Relaxed structures: F-43m GaAs(110) on Fm-3m K2SiF6(110)

2 cells of GaAs(110) on 1 of K2SiF6(110), with [001] along [1-10]; the film is strained by −1.1% and −1.1% in the plane and +0.7% along its normal. The learned potential PET-MAD placed the film on the substrate, for up to three pairs of terminations. DFT then relaxed up to 6 Å on each side of the interface, with the rest of the substrate held and the rest of the film rigid, and the same atoms of each slab alone.

The interface (24 As, 42 F, 24 Ga, 14 K and 7 Si atoms), relaxed in r2SCAN+rVV10:
111
Lattice="5.5895 0 0 0 7.9047 0 0 0 57.6" pbc="T T F"
F 1.22 0.007 6.894
F 4.361 0.007 6.894
Si 5.587 0.004 8.032
F 5.584 1.702 8.085
K 2.792 1.873 8.104
K 2.793 6.04 8.098
F 5.588 6.211 8.082
F 1.187 0.002 9.275
F 4.397 0.002 9.275
F 1.602 3.955 9.628
F 3.981 3.953 9.627
F 2.792 2.262 10.839
Si 2.793 3.955 10.841
F 2.791 5.647 10.843
K 5.587 1.949 10.877
K 5.587 5.956 10.877
F 1.592 3.955 12.032
F 3.993 3.953 12.031
F 1.201 0 12.513
F 4.388 0 12.513
Si 0 0 13.715
F 0 1.699 13.715
K 2.795 1.976 13.715
K 2.795 5.929 13.715
F 0 6.206 13.715
F 1.201 0 14.916
F 4.388 0 14.916
F 1.593 3.952 15.308
F 3.996 3.952 15.308
K 0 1.976 16.509
F 2.795 2.253 16.509
Si 2.795 3.952 16.509
F 2.795 5.651 16.509
K 0 5.929 16.509
F 1.593 3.952 17.711
F 3.996 3.952 17.711
F 1.201 0 18.103
F 4.388 0 18.103
Si 0 0 19.304
F 0 1.699 19.304
K 2.795 1.976 19.304
K 2.795 5.929 19.304
F 0 6.206 19.304
F 1.201 0 20.505
F 4.388 0 20.505
F 1.597 3.952 20.942
F 3.994 3.952 20.968
K 0 1.98 22.125
K 0 5.924 22.125
F 2.778 2.261 22.154
Si 2.783 3.952 22.153
F 2.778 5.643 22.154
F 1.567 3.952 23.347
F 3.96 3.952 23.374
F 4.587 -0.001 23.506
F 1.339 0 24.05
Si 5.485 -0.001 24.948
F 5.517 1.69 24.924
F 5.517 6.213 24.926
K 2.697 2.031 25.006
K 2.697 5.873 25.006
F 4.045 0 25.796
F 0.791 0 26.424
As 4.065 2.031 28.127
As 4.064 5.877 28.127
Ga 5.335 0.002 28.5
Ga 5.287 3.955 28.82
As 1.434 0.002 30.274
Ga 2.881 1.963 30.269
Ga 2.881 5.946 30.269
As 1.485 3.955 30.397
Ga 0.074 0.002 32.327
As 4.227 1.965 32.326
As 4.227 5.943 32.326
Ga 0.036 3.954 32.372
As 1.447 0.002 34.348
Ga 2.857 1.977 34.348
As 1.447 3.954 34.348
Ga 2.857 5.929 34.348
Ga 0.062 0.001 36.36
As 4.241 1.978 36.36
Ga 0.062 3.953 36.36
As 4.241 5.93 36.36
As 1.447 0.002 38.372
Ga 2.857 1.977 38.372
As 1.447 3.954 38.372
Ga 2.857 5.929 38.372
Ga 0.062 0.001 40.383
As 4.241 1.978 40.383
Ga 0.062 3.953 40.383
As 4.241 5.93 40.383
As 1.447 0.002 42.395
Ga 2.857 1.977 42.395
As 1.447 3.954 42.395
Ga 2.857 5.929 42.395
Ga 0.062 0.001 44.407
As 4.241 1.978 44.407
Ga 0.062 3.953 44.407
As 4.241 5.93 44.407
As 1.421 0.001 46.434
Ga 2.841 1.977 46.397
As 1.421 3.953 46.434
Ga 2.841 5.929 46.397
As 4.247 1.974 48.405
As 4.247 5.926 48.405
Ga 0.077 3.95 48.516
Ga 0.077 7.902 48.516
Ga 2.445 1.971 50.009
Ga 2.445 5.923 50.009
As 1.251 3.946 50.689
As 1.251 7.898 50.689

The strained slab of F-43m GaAs(110) alone (24 As and 24 Ga atoms), relaxed in r2SCAN+rVV10:
48
Lattice="5.5895 0 0 0 7.9047 0 0 0 35.84" pbc="T T F"
As 4.043 1.982 6.604
As 4.043 5.934 6.604
Ga 5.234 0.005 7.292
Ga 5.234 3.958 7.293
Ga 2.869 1.983 8.778
Ga 2.869 5.936 8.778
As 1.445 0.007 8.89
As 1.446 3.959 8.891
Ga 0.04 0.008 10.902
As 4.209 1.984 10.857
Ga 0.04 3.96 10.902
As 4.21 5.936 10.857
As 1.437 0.009 12.891
Ga 2.847 1.984 12.891
As 1.437 3.961 12.891
Ga 2.847 5.937 12.891
Ga 0.052 0.008 14.903
As 4.232 1.985 14.903
Ga 0.052 3.961 14.903
As 4.232 5.938 14.903
As 1.437 0.009 16.915
Ga 2.847 1.984 16.915
As 1.437 3.961 16.915
Ga 2.847 5.937 16.915
Ga 0.052 0.008 18.926
As 4.232 1.985 18.926
Ga 0.052 3.961 18.926
As 4.232 5.938 18.926
As 1.437 0.009 20.938
Ga 2.847 1.984 20.938
As 1.437 3.961 20.938
Ga 2.847 5.937 20.938
Ga 0.052 0.008 22.95
As 4.232 1.985 22.95
Ga 0.052 3.961 22.95
As 4.232 5.938 22.95
Ga 2.832 1.984 24.94
Ga 2.832 5.936 24.94
As 1.412 0.008 24.977
As 1.412 3.961 24.977
As 4.237 1.981 26.948
As 4.237 5.933 26.948
Ga 0.068 0.005 27.058
Ga 0.068 3.957 27.058
Ga 2.436 1.978 28.552
Ga 2.436 5.93 28.552
As 1.242 0.001 29.232
As 1.242 3.954 29.232
